Relaxed surfaces of MoPd (P-3m1)

Miller indices refer to the conventional cell with roughly a = 2.8 Å, c = 9.0 Å. A slab's termination, or an adsorbate's site, needn't be the most stable one. Unless it was free, the lattice is the bulk crystal's, which may come from another functional.

A (0001) slab (2 Mo and 2 Pd atoms), relaxed in RPBE with the first 2 atoms held:
4
Lattice="2.8026 0 0 -1.4013 2.4271 0 0 0 21.4533" pbc="T T F"
Pd 0 1.618 6.056
Mo 1.401 0.809 8.266
Mo 0 1.618 10.69
Pd 1.401 0.809 12.898

A (0001) slab with O added as an adsorbate (8 Mo, 1 O and 8 Pd atoms), relaxed in RPBE with the first 8 atoms held:
17
Lattice="5.6052 0 0 -2.8026 4.8543 0 0 0 21.4533" pbc="T T F"
Pd 0 1.618 6.056
Pd 2.803 1.618 6.056
Pd -1.401 4.045 6.056
Pd 1.401 4.045 6.056
Mo 1.401 0.809 8.266
Mo 4.204 0.809 8.266
Mo 0 3.236 8.266
Mo 2.803 3.236 8.266
Mo -1.401 4.045 10.616
Mo 0.01 1.624 10.733
Mo 2.793 1.624 10.733
Mo 1.401 4.034 10.733
Pd 1.401 0.813 12.936
Pd 4.204 0.809 12.895
Pd 0.003 3.234 12.936
Pd 2.799 3.234 12.936
O -1.401 4.045 14.25

A (0001) slab with O added as an adsorbate (8 Mo, 1 O and 8 Pd atoms), relaxed in RPBE with the first 8 atoms held:
17
Lattice="5.6052 0 0 -2.8026 4.8543 0 0 0 21.4533" pbc="T T F"
Pd 0 1.618 6.056
Pd 2.803 1.618 6.056
Pd -1.401 4.045 6.056
Pd 1.401 4.045 6.056
Mo 1.401 0.809 8.266
Mo 4.204 0.809 8.266
Mo 0 3.236 8.266
Mo 2.803 3.236 8.266
Mo -0.008 1.613 10.711
Mo 2.811 1.613 10.711
Mo -1.401 4.045 10.662
Mo 1.401 4.055 10.711
Pd 1.401 0.84 12.915
Pd 4.204 0.809 12.9
Pd 0.027 3.221 12.915
Pd 2.776 3.221 12.915
O 1.401 2.427 14.321

A (0001) slab with O added as an adsorbate (8 Mo, 1 O and 8 Pd atoms), relaxed in RPBE with the first 8 atoms held:
17
Lattice="5.6052 0 0 -2.8026 4.8543 0 0 0 21.4533" pbc="T T F"
Pd 0 1.618 6.056
Pd 2.803 1.618 6.056
Pd -1.401 4.045 6.056
Pd 1.401 4.045 6.056
Mo 1.401 0.809 8.266
Mo 4.204 0.809 8.266
Mo 0 3.236 8.266
Mo 2.803 3.236 8.266
Mo -1.233 4.142 10.608
Mo 0.168 1.715 10.729
Mo 2.954 1.722 10.729
Mo 1.567 4.125 10.729
Pd 1.556 0.9 12.93
Pd 4.359 0.899 12.893
Pd 0.156 3.325 12.93
Pd 2.946 3.319 12.939
O -1.255 4.13 14.242

A (0001) slab (8 Mo and 8 Pd atoms), relaxed in RPBE with the first 8 atoms held:
16
Lattice="5.6052 0 0 -2.8026 4.8543 0 0 0 21.4533" pbc="T T F"
Pd 0 1.618 6.056
Pd 2.803 1.618 6.056
Pd -1.401 4.045 6.056
Pd 1.401 4.045 6.056
Mo 1.401 0.809 8.266
Mo 4.204 0.809 8.266
Mo 0 3.236 8.266
Mo 2.803 3.236 8.266
Mo 0.11 1.682 10.691
Mo 2.919 1.695 10.69
Mo -1.269 4.122 10.683
Mo 1.526 4.107 10.69
Pd 1.519 0.879 12.889
Pd 4.319 0.876 12.891
Pd 0.119 3.303 12.889
Pd 2.926 3.307 12.889

A (0001) slab with OH added as an adsorbate (1 H, 8 Mo, 1 O and 8 Pd atoms), relaxed in RPBE with the first 8 atoms held:
18
Lattice="5.6052 0 0 -2.8026 4.8543 0 0 0 21.4533" pbc="T T F"
Pd 0 1.618 6.056
Pd 2.803 1.618 6.056
Pd -1.401 4.045 6.056
Pd 1.401 4.045 6.056
Mo 1.401 0.809 8.266
Mo 4.204 0.809 8.266
Mo 0 3.236 8.266
Mo 2.803 3.236 8.266
Mo 0 1.624 10.692
Mo -1.396 4.042 10.692
Mo 1.396 4.042 10.692
Mo 2.803 1.618 10.751
Pd 1.386 0.8 12.896
Pd 4.219 0.8 12.896
Pd 0 3.236 12.874
Pd 2.803 3.254 12.896
O 0 0 14.597
H 0 0 15.569

A (0001) slab with OH added as an adsorbate (1 H, 8 Mo, 1 O and 8 Pd atoms), relaxed in RPBE with the first 8 atoms held:
18
Lattice="5.6052 0 0 -2.8026 4.8543 0 0 0 21.4533" pbc="T T F"
Pd 0 1.618 6.056
Pd 2.803 1.618 6.056
Pd -1.401 4.045 6.056
Pd 1.401 4.045 6.056
Mo 1.401 0.809 8.266
Mo 4.204 0.809 8.266
Mo 0 3.236 8.266
Mo 2.803 3.236 8.266
Mo -0.001 2.024 10.641
Mo -1.412 4.466 10.638
Mo 2.807 2.021 10.67
Mo 1.372 4.454 10.69
Pd 1.412 1.189 12.832
Pd 2.783 3.631 12.837
Pd 4.221 1.232 12.869
Pd -0.025 3.595 12.865
O -0.585 2.347 14.669
H -1.245 2.727 15.276

A (0001) slab with OH added as an adsorbate (1 H, 8 Mo, 1 O and 8 Pd atoms), relaxed in RPBE with the first 8 atoms held:
18
Lattice="5.6052 0 0 -2.8026 4.8543 0 0 0 21.4533" pbc="T T F"
Pd 0 1.618 6.056
Pd 2.803 1.618 6.056
Pd -1.401 4.045 6.056
Pd 1.401 4.045 6.056
Mo 1.401 0.809 8.266
Mo 4.204 0.809 8.266
Mo 0 3.236 8.266
Mo 2.803 3.236 8.266
Mo 0 1.618 10.661
Mo 2.803 1.608 10.724
Mo -1.392 4.05 10.724
Mo 1.392 4.05 10.724
Pd 1.384 0.819 12.893
Pd 4.221 0.819 12.893
Pd 0 3.216 12.893
Pd 2.803 3.236 12.881
O 0 1.618 14.603
H 0 1.618 15.575

A (0001) slab with OH added as an adsorbate (1 H, 8 Mo, 1 O and 8 Pd atoms), relaxed in RPBE with the first 8 atoms held:
18
Lattice="5.6052 0 0 -2.8026 4.8543 0 0 0 21.4533" pbc="T T F"
Pd 0 1.618 6.056
Pd 2.803 1.618 6.056
Pd -1.401 4.045 6.056
Pd 1.401 4.045 6.056
Mo 1.401 0.809 8.266
Mo 4.204 0.809 8.266
Mo 0 3.236 8.266
Mo 2.803 3.236 8.266
Mo -1.771 3.825 10.628
Mo -0.343 1.388 10.698
Mo 2.453 1.415 10.664
Mo 1.037 3.838 10.651
Pd -0.338 3.021 12.838
Pd 2.463 3.056 12.834
Pd 1.104 0.606 12.867
Pd 3.825 0.611 12.87
O 2.441 0.243 14.656
H 2.437 0.956 15.318

A (0001) slab with O added as an adsorbate (8 Mo, 1 O and 8 Pd atoms), relaxed in RPBE with the first 8 atoms held:
17
Lattice="5.6052 0 0 -2.8026 4.8543 0 0 0 21.4533" pbc="T T F"
Pd 0 1.618 6.056
Pd 2.803 1.618 6.056
Pd -1.401 4.045 6.056
Pd 1.401 4.045 6.056
Mo 1.401 0.809 8.266
Mo 4.204 0.809 8.266
Mo 0 3.236 8.266
Mo 2.803 3.236 8.266
Mo -1.786 3.822 10.564
Mo -0.346 1.417 10.704
Mo 2.421 1.397 10.677
Mo 1.02 3.824 10.677
Pd 1.051 0.617 12.905
Pd 3.854 0.606 12.855
Pd -0.341 3.028 12.904
Pd 2.454 3.035 12.88
O -1.746 3.845 14.202

A (0001) slab with O added as an adsorbate (8 Mo, 1 O and 8 Pd atoms), relaxed in RPBE with the first 8 atoms held:
17
Lattice="5.6052 0 0 -2.8026 4.8543 0 0 0 21.4533" pbc="T T F"
Pd 0 1.618 6.056
Pd 2.803 1.618 6.056
Pd -1.401 4.045 6.056
Pd 1.401 4.045 6.056
Mo 1.401 0.809 8.266
Mo 4.204 0.809 8.266
Mo 0 3.236 8.266
Mo 2.803 3.236 8.266
Mo -0.364 1.421 10.622
Mo 2.432 1.424 10.668
Mo -1.788 3.835 10.657
Mo 1.037 3.84 10.668
Pd 1.08 0.603 12.878
Pd 3.828 0.606 12.876
Pd 2.453 3.048 12.863
Pd -0.351 3.082 12.878
O -0.362 4.66 14.289

A (0001) slab (8 Mo and 8 Pd atoms), relaxed in RPBE with the first 8 atoms held:
16
Lattice="5.6052 0 0 -2.8026 4.8543 0 0 0 21.4533" pbc="T T F"
Pd 0 1.618 6.056
Pd 2.803 1.618 6.056
Pd -1.401 4.045 6.056
Pd 1.401 4.045 6.056
Mo 1.401 0.809 8.266
Mo 4.204 0.809 8.266
Mo 0 3.236 8.266
Mo 2.803 3.236 8.266
Mo -0.37 1.403 10.646
Mo 2.433 1.407 10.646
Mo -1.769 3.831 10.646
Mo 1.034 3.829 10.646
Pd 1.055 0.608 12.854
Pd 3.859 0.609 12.853
Pd -0.347 3.036 12.853
Pd 2.455 3.035 12.854
